Relaxed structures from a DFT study of one Pb atom on free-standing monolayer 1H-MoS2 with a 21.8° tilt boundary of pentagons and heptagons, with S-S bonds

They can include metastable forms and reference structures, such as a clean host or a free molecule. Learned potentials proposed many of the starting structures, and made any amorphous part.

A slab (Mo40PbS80), relaxed in r2SCAN+rVV10:
121
Lattice="16.932 0 0 0 20.971 0 0 0 17" pbc="T T F"
S 5.464 9.041 5.949
S 13.917 9.046 5.939
S 6.646 1.044 5.999
S 15.152 1.03 6.043
S 12.691 3.045 6.032
S 4.211 3.059 6.034
S 7.284 4.009 6.047
S 15.745 4.039 6.045
S 1.813 5.024 6.034
S 10.27 5 6.033
S 4.822 6.062 6.037
S 13.273 6.068 6.025
S 7.926 7.172 6.041
S 16.387 7.194 6.028
S 2.369 8.206 5.98
S 10.824 8.199 5.982
S 16.863 10.483 6.044
S 5.453 11.935 5.957
S 13.907 11.933 5.95
S 2.361 12.774 5.999
S 10.802 12.772 5.994
S 6.616 19.918 6.017
S 3.716 0.015 6.076
S 1.251 1.802 6.147
S 9.716 1.766 6.116
S 8.395 10.486 6.053
S 7.902 13.802 6.058
S 16.382 13.769 6.056
S 4.792 14.914 6.062
S 13.233 14.895 6.054
S 1.787 15.959 6.068
S 10.232 15.975 6.06
S 15.708 16.902 6.104
S 7.246 16.957 6.066
S 4.161 17.921 6.06
S 12.641 17.907 6.051
S 9.685 19.211 6.138
S 15.11 19.878 6.061
S 12.219 20.967 6.086
S 1.188 19.239 6.233
Mo 10.459 0.013 7.65
Mo 4.828 1.424 7.644
Mo 7.92 2.299 7.623
Mo 16.375 2.356 7.645
Mo 2.432 3.324 7.628
Mo 10.895 3.288 7.611
Mo 5.45 4.377 7.604
Mo 13.909 4.397 7.597
Mo 0.032 5.45 7.579
Mo 8.495 5.411 7.588
Mo 2.988 6.425 7.578
Mo 11.446 6.412 7.574
Mo 6.096 7.398 7.571
Mo 14.552 7.404 7.56
Mo 0.606 8.678 7.557
Mo 9.069 8.671 7.564
Mo 3.754 9.327 7.558
Mo 12.213 9.326 7.552
Mo 6.49 10.486 7.564
Mo 14.95 10.486 7.555
Mo 3.748 11.638 7.567
Mo 12.2 11.644 7.56
Mo 0.606 12.275 7.573
Mo 9.051 12.295 7.574
Mo 6.074 13.574 7.588
Mo 14.537 13.565 7.584
Mo 2.97 14.548 7.612
Mo 11.404 14.55 7.597
Mo 0.029 15.496 7.62
Mo 8.459 15.559 7.611
Mo 5.415 16.601 7.628
Mo 13.839 16.561 7.633
Mo 10.856 17.687 7.644
Mo 7.885 18.664 7.641
Mo 2.004 0.082 7.678
Mo 13.313 1.422 7.652
Mo 2.398 17.658 7.662
Mo 16.309 18.581 7.701
Mo 13.273 19.521 7.665
Mo 4.793 19.558 7.658
S 9.715 1.802 9.143
S 10.271 5.036 9.147
S 4.819 6.094 9.13
S 13.273 6.102 9.125
S 7.925 7.194 9.106
S 16.383 7.217 9.098
S 2.363 8.229 9.145
S 10.828 8.219 9.142
S 8.391 10.478 9.08
S 16.854 10.47 9.074
S 16.378 13.713 9.122
S 7.903 13.769 9.122
S 13.218 14.841 9.148
S 3.751 0.035 9.249
S 12.209 0.013 9.232
S 1.256 1.856 9.164
S 4.222 3.099 9.215
S 12.68 3.097 9.206
S 7.288 4.042 9.162
S 15.745 4.113 9.159
S 1.802 5.072 9.153
S 5.457 9.047 9.177
S 13.914 9.051 9.168
S 5.449 11.912 9.187
S 13.902 11.905 9.178
S 2.359 12.725 9.164
S 10.804 12.735 9.156
S 4.804 14.876 9.155
S 1.79 15.904 9.195
S 10.229 15.932 9.173
S 15.675 16.76 9.205
S 7.253 16.93 9.187
S 4.194 17.892 9.239
S 12.632 17.877 9.248
S 1.262 19.207 9.178
S 9.68 19.201 9.153
S 15.121 19.969 9.177
S 6.665 1.058 9.268
S 15.147 1.214 9.288
S 6.636 19.924 9.274
Pb 16.365 18.553 11.061

A slab (Mo40PbS80), relaxed in r2SCAN+rVV10:
121
Lattice="16.932 0 0 0 20.971 0 0 0 17" pbc="T T F"
S 12.164 0 6.034
S 15.082 1.048 5.979
S 6.615 1.052 6.002
S 4.191 3.056 6.045
S 12.647 3.06 6.014
S 10.249 5.013 6.037
S 13.266 6.067 6.05
S 2.362 8.195 6.016
S 10.826 8.201 6.007
S 5.454 9.043 5.971
S 13.924 9.041 5.971
S 5.454 11.927 5.971
S 13.924 11.929 5.971
S 2.362 12.776 6.016
S 10.826 12.77 6.007
S 13.265 14.903 6.049
S 10.248 15.958 6.037
S 4.191 17.915 6.045
S 12.646 17.911 6.014
S 6.614 19.919 6.002
S 15.081 19.922 5.979
S 3.716 0 6.097
S 9.673 1.779 6.098
S 7.258 4.026 6.053
S 15.724 4.021 6.056
S 1.796 5.003 6.06
S 4.805 6.066 6.061
S 7.916 7.181 6.056
S 16.387 7.172 6.065
S 8.399 10.485 6.071
S 16.87 10.485 6.078
S 7.916 13.789 6.056
S 16.386 13.798 6.065
S 4.804 14.905 6.06
S 1.796 15.968 6.06
S 7.258 16.945 6.053
S 15.723 16.949 6.055
S 9.672 19.192 6.098
S 1.219 1.765 6.165
S 1.218 19.206 6.165
Mo 10.417 0 7.61
Mo 13.256 1.416 7.612
Mo 7.89 2.308 7.619
Mo 16.317 2.311 7.628
Mo 2.425 3.303 7.643
Mo 10.862 3.288 7.604
Mo 5.433 4.379 7.622
Mo 13.88 4.372 7.606
Mo 0.018 5.409 7.612
Mo 8.481 5.417 7.599
Mo 2.973 6.404 7.608
Mo 11.433 6.402 7.591
Mo 6.087 7.396 7.592
Mo 14.55 7.389 7.591
Mo 0.602 8.668 7.591
Mo 9.066 8.671 7.584
Mo 3.755 9.322 7.586
Mo 12.219 9.321 7.58
Mo 6.492 10.485 7.583
Mo 14.958 10.485 7.584
Mo 3.755 11.649 7.586
Mo 12.219 11.649 7.58
Mo 0.602 12.303 7.591
Mo 9.066 12.3 7.584
Mo 6.087 13.574 7.592
Mo 14.55 13.582 7.591
Mo 2.973 14.566 7.608
Mo 11.433 14.569 7.59
Mo 0.017 15.562 7.612
Mo 8.481 15.553 7.599
Mo 5.432 16.592 7.622
Mo 13.88 16.599 7.605
Mo 2.424 17.668 7.643
Mo 10.862 17.683 7.604
Mo 7.889 18.662 7.618
Mo 16.317 18.659 7.627
Mo 13.255 19.554 7.612
Mo 1.983 0.001 7.681
Mo 4.811 1.435 7.658
Mo 4.81 19.535 7.658
S 9.686 1.787 9.123
S 13.259 6.083 9.139
S 7.919 7.195 9.125
S 16.379 7.192 9.13
S 8.399 10.485 9.094
S 16.863 10.485 9.099
S 7.919 13.775 9.125
S 16.379 13.779 9.13
S 13.258 14.888 9.139
S 9.686 19.184 9.123
S 12.158 0 9.187
S 1.178 1.845 9.161
S 4.211 3.103 9.237
S 12.642 3.071 9.199
S 7.275 4.043 9.172
S 15.705 4.05 9.173
S 1.79 5.045 9.18
S 10.253 5.026 9.157
S 4.813 6.096 9.151
S 2.362 8.218 9.171
S 10.826 8.212 9.161
S 13.917 9.049 9.198
S 5.455 9.053 9.2
S 5.455 11.918 9.2
S 13.916 11.922 9.197
S 2.361 12.752 9.171
S 10.826 12.759 9.161
S 4.812 14.874 9.151
S 1.79 15.926 9.18
S 10.252 15.944 9.157
S 7.275 16.927 9.171
S 15.704 16.921 9.173
S 4.211 17.867 9.237
S 12.641 17.9 9.199
S 1.177 19.127 9.16
S 3.784 0 9.251
S 6.66 1.056 9.266
S 15.063 1.052 9.263
S 6.66 19.914 9.266
S 15.062 19.918 9.263
Pb 1.758 0 11.029

A slab (Mo40PbS80), relaxed in r2SCAN+rVV10:
121
Lattice="16.932 0 0 0 20.971 0 0 0 17" pbc="T T F"
S 2.368 8.194 6.047
S 10.813 8.195 6.045
S 5.462 9.036 6.01
S 13.912 9.041 5.996
S 5.462 11.934 6.01
S 13.912 11.93 5.996
S 2.368 12.776 6.047
S 10.813 12.775 6.045
S 6.629 1.048 6.092
S 15.107 1.051 6.149
S 12.664 3.046 6.128
S 4.184 3.051 6.13
S 7.266 4.007 6.133
S 15.726 4.039 6.144
S 1.808 5.002 6.122
S 10.252 4.998 6.115
S 4.81 6.053 6.117
S 13.257 6.065 6.102
S 7.915 7.168 6.113
S 16.384 7.195 6.097
S 8.398 10.485 6.111
S 16.864 10.485 6.096
S 7.915 13.802 6.113
S 16.384 13.776 6.097
S 4.809 14.918 6.117
S 13.256 14.905 6.102
S 1.807 15.969 6.123
S 10.252 15.973 6.115
S 15.725 16.931 6.144
S 7.265 16.963 6.133
S 4.182 17.919 6.13
S 12.663 17.925 6.129
S 6.628 19.922 6.092
S 15.106 19.918 6.148
S 3.713 0 6.163
S 12.209 0 6.181
S 9.698 1.758 6.212
S 9.697 19.214 6.213
S 1.213 1.769 6.277
S 1.212 19.203 6.278
Mo 11.429 6.419 7.648
Mo 6.086 7.397 7.642
Mo 14.544 7.408 7.626
Mo 0.605 8.686 7.617
Mo 9.064 8.674 7.629
Mo 3.753 9.328 7.617
Mo 12.206 9.328 7.61
Mo 6.491 10.485 7.621
Mo 14.95 10.485 7.606
Mo 3.753 11.643 7.617
Mo 12.206 11.642 7.61
Mo 0.605 12.284 7.617
Mo 9.064 12.297 7.629
Mo 6.085 13.574 7.642
Mo 14.543 13.562 7.626
Mo 11.429 14.551 7.648
Mo 10.454 0.001 7.746
Mo 4.81 1.421 7.736
Mo 7.9 2.303 7.715
Mo 2.42 3.313 7.73
Mo 10.873 3.293 7.703
Mo 5.434 4.374 7.693
Mo 13.888 4.408 7.689
Mo 8.48 5.415 7.669
Mo 0.027 5.461 7.658
Mo 2.98 6.42 7.658
Mo 2.979 14.55 7.658
Mo 0.026 15.51 7.658
Mo 8.479 15.555 7.669
Mo 5.434 16.596 7.693
Mo 13.887 16.562 7.689
Mo 2.419 17.658 7.73
Mo 10.872 17.678 7.703
Mo 7.899 18.666 7.715
Mo 4.809 19.55 7.736
Mo 2 0.001 7.763
Mo 13.279 1.429 7.754
Mo 16.337 2.384 7.772
Mo 16.336 18.586 7.772
Mo 13.279 19.542 7.754
S 8.392 10.485 9.138
S 16.854 10.485 9.126
S 9.697 1.798 9.233
S 7.274 4.049 9.25
S 10.253 5.05 9.23
S 1.793 5.078 9.238
S 4.81 6.102 9.21
S 13.255 6.124 9.202
S 7.915 7.205 9.178
S 16.379 7.239 9.165
S 2.359 8.241 9.208
S 10.82 8.233 9.209
S 5.451 9.056 9.239
S 13.91 9.061 9.226
S 5.451 11.914 9.239
S 13.91 11.909 9.227
S 2.359 12.73 9.208
S 10.82 12.738 9.209
S 16.379 13.732 9.165
S 7.915 13.766 9.178
S 13.254 14.847 9.202
S 4.81 14.868 9.21
S 1.792 15.893 9.238
S 10.252 15.921 9.23
S 9.696 19.174 9.233
S 3.749 0 9.332
S 12.201 0 9.335
S 1.224 1.802 9.269
S 4.213 3.096 9.311
S 12.648 3.115 9.302
S 15.729 4.169 9.251
S 15.728 16.801 9.251
S 7.273 16.921 9.25
S 4.213 17.875 9.311
S 12.647 17.856 9.302
S 1.223 19.17 9.269
S 6.651 1.053 9.355
S 15.101 1.272 9.39
S 15.1 19.699 9.389
S 6.65 19.916 9.355
Pb 16.871 0.001 11.004

A slab (Mo40PbS80), relaxed in r2SCAN+rVV10:
121
Lattice="16.932 0 0 0 20.971 0 0 0 17" pbc="T T F"
S 5.482 9.027 6.538
S 13.914 9.036 6.549
S 5.481 11.943 6.538
S 13.914 11.935 6.549
S 2.38 8.194 6.588
S 10.819 8.181 6.602
S 8.412 10.485 6.643
S 16.865 10.485 6.634
S 2.381 12.775 6.587
S 10.819 12.79 6.602
S 7.28 3.981 6.744
S 1.815 5.018 6.743
S 10.261 4.977 6.727
S 4.826 6.036 6.691
S 13.255 6.058 6.722
S 7.929 7.154 6.668
S 16.392 7.223 6.675
S 16.392 13.748 6.674
S 7.929 13.816 6.668
S 4.825 14.933 6.69
S 13.255 14.913 6.721
S 1.815 15.951 6.741
S 10.261 15.995 6.726
S 7.28 16.988 6.742
S 6.61 1.046 6.756
S 4.18 3.038 6.777
S 15.738 4.13 6.84
S 15.738 16.841 6.839
S 4.18 17.932 6.776
S 6.609 19.923 6.755
S 3.682 0 6.858
S 9.726 1.725 6.897
S 12.688 3.018 6.87
S 12.687 17.954 6.869
S 9.725 19.247 6.897
S 12.3 0.001 7.006
S 1.191 1.8 7.038
S 1.192 19.169 7.036
S 15.137 1.197 7.063
S 15.138 19.774 7.062
Mo 3.767 9.336 8.141
Mo 6.504 10.485 8.147
Mo 3.766 11.634 8.141
Mo 11.417 6.437 8.244
Mo 3.004 6.457 8.236
Mo 6.101 7.406 8.189
Mo 14.55 7.439 8.211
Mo 0.626 8.721 8.168
Mo 9.064 8.682 8.174
Mo 12.207 9.329 8.157
Mo 14.952 10.486 8.153
Mo 12.207 11.643 8.156
Mo 0.626 12.25 8.168
Mo 9.064 12.288 8.173
Mo 14.55 13.532 8.21
Mo 6.101 13.564 8.189
Mo 3.004 14.513 8.235
Mo 11.417 14.534 8.243
Mo 5.452 4.38 8.298
Mo 8.477 5.426 8.258
Mo 0.058 5.561 8.291
Mo 0.058 15.409 8.29
Mo 8.477 15.545 8.257
Mo 5.452 16.59 8.297
Mo 4.798 1.422 8.41
Mo 7.906 2.305 8.362
Mo 10.851 3.321 8.37
Mo 2.447 3.38 8.395
Mo 13.879 4.477 8.373
Mo 13.879 16.495 8.372
Mo 2.447 17.589 8.393
Mo 10.851 17.651 8.369
Mo 7.905 18.664 8.361
Mo 4.797 19.548 8.409
Mo 2.056 -0.001 8.53
Mo 10.472 0.001 8.476
Mo 16.326 2.59 8.54
Mo 16.326 18.381 8.538
Mo 13.264 1.49 8.605
Mo 13.264 19.481 8.605
Pb 16.323 0 9.511
S 7.914 7.234 9.739
S 8.387 10.485 9.679
S 16.856 10.486 9.68
S 7.914 13.736 9.738
S 10.223 5.11 9.848
S 4.838 6.139 9.783
S 13.23 6.217 9.821
S 16.394 7.346 9.758
S 2.386 8.294 9.763
S 10.809 8.274 9.769
S 5.463 9.07 9.77
S 13.899 9.093 9.788
S 5.463 11.9 9.77
S 13.899 11.879 9.787
S 2.386 12.677 9.763
S 10.809 12.698 9.769
S 16.394 13.625 9.758
S 4.837 14.831 9.783
S 13.229 14.755 9.82
S 10.223 15.862 9.847
S 9.679 1.829 9.914
S 7.28 4.078 9.862
S 15.748 4.397 9.949
S 1.837 5.177 9.872
S 1.837 15.793 9.871
S 15.748 16.574 9.948
S 7.28 16.892 9.862
S 9.678 19.142 9.913
S 6.66 1.058 10.001
S 1.371 1.984 10.048
S 4.249 3.146 9.958
S 12.565 3.253 10.018
S 12.565 17.719 10.017
S 4.248 17.824 9.957
S 1.371 18.985 10.047
S 6.659 19.911 10.001
S 3.796 -0.001 10.064
S 12.18 0 10.126
S 14.9 1.751 10.462
S 14.901 19.22 10.461

A slab (Mo40PbS80), relaxed in r2SCAN+rVV10:
121
Lattice="16.932 0 0 0 20.971 0 0 0 17" pbc="T T F"
S 14.903 1.752 6.536
S 14.901 19.219 6.535
S 3.796 0 6.933
S 12.18 0.001 6.871
S 1.37 18.985 6.95
S 6.662 1.057 6.997
S 1.371 1.986 6.951
S 4.25 3.147 7.041
S 12.566 3.254 6.98
S 12.564 17.718 6.98
S 4.247 17.823 7.041
S 6.658 19.91 6.996
S 9.68 1.832 7.083
S 7.281 4.079 7.138
S 15.749 4.397 7.051
S 1.838 5.178 7.129
S 1.836 15.792 7.128
S 15.747 16.573 7.05
S 7.279 16.89 7.136
S 9.677 19.143 7.084
S 10.224 5.111 7.153
S 4.838 6.14 7.218
S 13.231 6.217 7.18
S 16.395 7.347 7.244
S 2.387 8.295 7.239
S 10.81 8.275 7.234
S 5.463 9.071 7.233
S 13.899 9.093 7.216
S 5.462 11.899 7.233
S 13.898 11.878 7.215
S 2.386 12.675 7.239
S 10.809 12.696 7.233
S 16.393 13.624 7.243
S 4.837 14.829 7.218
S 13.229 14.753 7.179
S 10.222 15.861 7.153
S 7.915 7.235 7.263
S 8.387 10.485 7.324
S 16.855 10.485 7.323
S 7.914 13.735 7.263
Pb 16.322 -0.001 7.483
Mo 13.265 1.49 8.392
Mo 13.264 19.481 8.391
Mo 2.054 0.001 8.467
Mo 10.472 0.003 8.521
Mo 16.327 2.589 8.46
Mo 16.325 18.381 8.459
Mo 4.798 1.422 8.588
Mo 7.907 2.304 8.636
Mo 10.853 3.321 8.629
Mo 2.448 3.381 8.605
Mo 13.88 4.476 8.627
Mo 13.878 16.495 8.626
Mo 2.446 17.59 8.604
Mo 10.85 17.652 8.628
Mo 7.904 18.663 8.636
Mo 4.796 19.548 8.587
Mo 5.453 4.38 8.702
Mo 8.478 5.425 8.743
Mo 0.059 5.561 8.71
Mo 0.057 15.409 8.709
Mo 8.476 15.545 8.742
Mo 5.45 16.59 8.701
Mo 11.418 6.437 8.758
Mo 3.005 6.457 8.766
Mo 6.102 7.406 8.813
Mo 14.55 7.439 8.791
Mo 0.626 8.721 8.834
Mo 9.065 8.682 8.829
Mo 12.207 9.328 8.847
Mo 12.207 11.643 8.847
Mo 0.625 12.25 8.834
Mo 9.064 12.288 8.829
Mo 14.549 13.533 8.791
Mo 6.101 13.564 8.813
Mo 3.003 14.513 8.765
Mo 11.416 14.534 8.757
Mo 3.767 9.336 8.863
Mo 6.505 10.485 8.857
Mo 14.952 10.486 8.85
Mo 3.766 11.634 8.863
S 15.139 1.196 9.935
S 15.138 19.775 9.934
S 12.3 0 9.991
S 1.192 1.801 9.961
S 1.19 19.171 9.96
S 3.681 0 10.139
S 9.728 1.725 10.101
S 12.689 3.016 10.128
S 12.687 17.955 10.127
S 9.724 19.249 10.099
S 6.611 1.045 10.242
S 4.181 3.037 10.222
S 15.739 4.128 10.159
S 15.737 16.842 10.158
S 4.178 17.933 10.221
S 6.607 19.922 10.242
S 7.281 3.979 10.256
S 1.815 5.018 10.258
S 10.262 4.975 10.274
S 4.826 6.035 10.31
S 13.256 6.056 10.279
S 7.93 7.153 10.334
S 16.393 7.222 10.327
S 16.392 13.749 10.326
S 7.929 13.818 10.333
S 4.824 14.935 10.31
S 13.255 14.915 10.279
S 1.813 15.953 10.257
S 10.261 15.997 10.273
S 7.279 16.989 10.256
S 2.381 8.194 10.415
S 10.819 8.18 10.401
S 8.412 10.485 10.36
S 16.865 10.486 10.368
S 2.38 12.777 10.415
S 10.818 12.791 10.4
S 5.482 9.027 10.465
S 13.915 9.035 10.454
S 5.482 11.944 10.465
S 13.914 11.936 10.454
